Relaxed structures from a DFT study of the aqueous cleavage of the Si-Br bond of SiH2(SiH3)-Br (a cluster model of silicon after a halogen's etch) by water (helped by HF); 3 further explicit waters

They can include metastable forms and fragments. Learned potentials proposed many of the starting structures.

The reactants' complex (1 Br, 1 F, 14 H, 4 O and 2 Si atoms, singlet), relaxed in B3LYP-D4 in a continuum of water:
22
pbc="F F F"
Si -2.812 1.338 0.384
Si -1.69 -0.178 -1.006
Br -3.36 -1.694 -1.663
O 0.807 0.878 2.212
F 1.624 -1.727 2.035
O 2.143 -2.324 -0.235
O 2.147 -0.119 -1.721
O 0.237 1.312 -0.372
H -2.266 1.237 1.762
H -2.605 2.724 -0.113
H -4.269 1.054 0.422
H -1.245 0.317 -2.322
H -0.74 -1.099 -0.356
H -0.039 0.892 2.686
H 1.08 -0.065 2.207
H 1.859 -1.979 1.063
H 2.165 -1.512 -0.824
H 3.027 -2.722 -0.292
H 1.472 0.459 -1.287
H 1.803 -0.283 -2.613
H 0.195 2.262 -0.562
H 0.467 1.227 0.595

The products' complex (1 Br, 1 F, 14 H, 4 O and 2 Si atoms, singlet), relaxed in B3LYP-D4 in a continuum of water:
22
pbc="F F F"
Si 2.043 -0.903 -2.259
Si 2.469 -0.074 -0.1
Br -1.125 1.935 -1.391
O -1.947 -1.225 -1.035
F -1.732 -1.919 1.244
O -2.191 1.979 1.764
O 1.141 0.726 0.541
O -0.577 0.11 2.357
H 0.846 -1.784 -2.261
H 3.221 -1.7 -2.697
H 1.829 0.204 -3.225
H 2.764 -1.172 0.852
H 3.634 0.85 -0.128
H -1.693 -0.273 -1.149
H -1.334 -1.726 -1.6
H -1.251 0.887 2.199
H -1.967 2.11 0.812
H -1.816 -1.62 0.246
H 0.521 1.186 -0.084
H -1.995 2.827 2.194
H -1.025 -0.718 2.012
H 0.186 0.301 1.708

An intermediate (1 Br, 1 F, 14 H, 4 O and 2 Si atoms, singlet), relaxed in B3LYP-D4 in a continuum of water:
22
pbc="F F F"
Si 0.45 0.884 -1.871
Si 0.091 2.119 0.086
Br 2.964 2.547 -0.288
O -1.894 -0.815 1.007
F -1.56 1.779 0.389
O 2.731 -0.481 1.114
O -2.424 -2.067 -1.159
O 0.352 -1.582 1.797
H 0.937 1.757 -2.967
H -0.837 0.276 -2.326
H 1.409 -0.227 -1.656
H 0.033 3.587 -0.046
H 0.636 1.633 1.365
H -2.117 -1.304 0.129
H -1.88 0.155 0.816
H 1.181 -1.111 1.507
H 2.819 0.404 0.694
H -0.932 -1.105 1.331
H -2.168 -1.533 -1.93
H -3.374 -2.235 -1.271
H 0.385 -1.596 2.766
H 3.196 -1.084 0.514

An intermediate (1 Br, 1 F, 14 H, 4 O and 2 Si atoms, singlet), relaxed in B3LYP-D4 in a continuum of water:
22
pbc="F F F"
Si 1.682 0.733 0.465
Si 0.514 -0.75 -0.919
Br 2.357 -2.603 0.223
O -0.047 2.49 -2.81
F -1.443 -0.481 2.388
O -2.551 0.771 0.201
O 0.028 -2.412 2.56
O -0.787 0.328 -1.608
H 3.1 0.821 0.033
H 1.09 2.098 0.361
H 1.621 0.316 1.886
H -0.442 -1.708 -0.345
H 1.137 -1.123 -2.201
H 0.622 2.957 -2.283
H 0.386 2.307 -3.66
H -0.811 -1.272 2.436
H -2.229 0.298 0.999
H -3.412 0.373 -0.004
H 0.478 -2.403 3.421
H 0.752 -2.467 1.888
H -1.538 0.546 -0.942
H -0.506 1.183 -2.09
